Relaxed point defects in Sr3Cd2As2Se2 (R-3m)

Each is one defect in a periodic cell, named by the atoms that it adds and removes. Nearby atoms may have rearranged, and its site needn't be the most stable one. Unless it was free, the lattice is the bulk crystal's, which may come from another functional.

One Se vacancy (As28Cd28Se27Sr42), relaxed in r2SCAN+rVV10:
125
Lattice="-11.0983 -3.8446 0 19.977 -3.8446 0 -2.2197 1.2815 29.1684" pbc="T T T"
Sr -6.66 -3.845 0.003
Sr -2.219 -3.844 0.003
Sr 2.221 -3.845 0.004
Sr 6.66 -3.845 0.003
Sr 11.098 -3.843 0.004
Sr 15.537 -3.846 0.004
Sr 0 0 0.001
Se 0.001 -5.117 1.802
Se 4.447 -5.131 1.802
Se 8.879 -5.132 1.803
Se 13.31 -5.13 1.802
Se -2.215 -1.279 1.803
Se 2.215 -1.279 1.804
Se 6.659 -1.282 1.795
Sr 6.661 -6.409 3.594
Sr 11.096 -6.409 3.594
Sr -4.44 -2.564 3.588
Sr -0.001 -2.561 3.594
Sr 4.44 -2.564 3.588
Sr 8.878 -2.563 3.588
Sr 13.318 -2.563 3.589
Se -6.663 -3.846 5.375
Se -2.219 -3.842 5.375
Se 2.219 -3.841 5.375
Se 6.661 -3.849 5.375
Se 11.096 -3.847 5.374
Se 15.541 -3.846 5.375
Sr 0 -5.126 7.167
Sr 4.439 -5.127 7.167
Sr 8.879 -5.13 7.167
Sr 13.317 -5.127 7.167
Sr -2.218 -1.28 7.167
Sr 2.217 -1.28 7.167
Sr 6.658 -1.282 7.167
As 6.661 -6.409 9.012
As -8.881 -2.565 9.013
As -4.433 -2.56 9.015
As -0.002 -2.561 9.013
As 4.431 -2.56 9.014
As 8.877 -2.571 9.015
As 13.317 -2.564 9.022
Cd -6.656 -3.84 9.897
Cd -2.218 -3.85 9.897
Cd 2.215 -3.843 9.899
Cd 6.651 -3.845 9.896
Cd 11.097 -3.848 9.9
Cd 15.539 -3.843 9.9
Cd -0.001 0 9.897
Cd 6.659 -6.407 11.846
Cd -8.876 -2.564 11.847
Cd -4.437 -2.563 11.845
Cd -0.001 -2.565 11.846
Cd 4.437 -2.563 11.844
Cd 8.878 -2.566 11.845
Cd 13.318 -2.564 11.85
As -6.658 -3.845 12.724
As -2.22 -3.847 12.725
As 2.219 -3.845 12.727
As 6.657 -3.844 12.724
As 11.098 -3.846 12.727
As 15.538 -3.845 12.727
As 0 0 12.724
Sr -0.001 -5.126 14.582
Sr 4.439 -5.125 14.582
Sr 8.878 -5.126 14.581
Sr -6.658 -1.282 14.582
Sr -2.219 -1.282 14.581
Sr 2.22 -1.281 14.581
Sr 6.659 -1.282 14.58
As 6.66 -6.407 16.436
As -8.878 -2.562 16.436
As -4.438 -2.563 16.436
As 0.001 -2.562 16.436
As 4.44 -2.562 16.436
As 8.879 -2.563 16.436
As 13.319 -2.563 16.435
Cd -6.659 -3.843 17.314
Cd -2.219 -3.844 17.314
Cd 2.22 -3.844 17.314
Cd 6.659 -3.844 17.315
Cd 11.098 -3.844 17.314
Cd 15.537 -3.844 17.314
Cd 0 0.001 17.314
Cd 6.66 -6.408 19.263
Cd -8.878 -2.563 19.263
Cd -4.438 -2.563 19.263
Cd 0.001 -2.563 19.263
Cd 4.44 -2.563 19.263
Cd 8.879 -2.563 19.263
Cd 13.319 -2.563 19.263
As -6.658 -3.844 20.144
As -2.219 -3.844 20.144
As 2.22 -3.844 20.144
As 6.659 -3.844 20.144
As 11.099 -3.844 20.144
As 15.538 -3.844 20.144
As 0 0 20.144
Sr 0 -5.126 22.001
Sr 4.439 -5.126 22.001
Sr 8.879 -5.126 22.001
Sr -6.659 -1.281 22.001
Sr -2.22 -1.281 22.001
Sr 2.22 -1.281 22.001
Sr 6.659 -1.281 22.001
Se 6.659 -6.407 23.796
Se -8.878 -2.562 23.796
Se -4.439 -2.563 23.796
Se 0 -2.563 23.796
Se 4.44 -2.562 23.796
Se 8.879 -2.563 23.796
Se 13.318 -2.563 23.796
Sr -6.659 -3.844 25.585
Sr -2.219 -3.844 25.585
Sr 2.22 -3.844 25.585
Sr 6.659 -3.844 25.584
Sr 11.098 -3.844 25.585
Sr -4.439 0 25.584
Sr 0 0 25.584
Se 0 -5.126 27.383
Se 4.439 -5.127 27.381
Se 8.878 -5.125 27.381
Se -6.659 -1.281 27.382
Se -2.218 -1.282 27.381
Se 2.219 -1.282 27.382
Se 6.66 -1.281 27.382
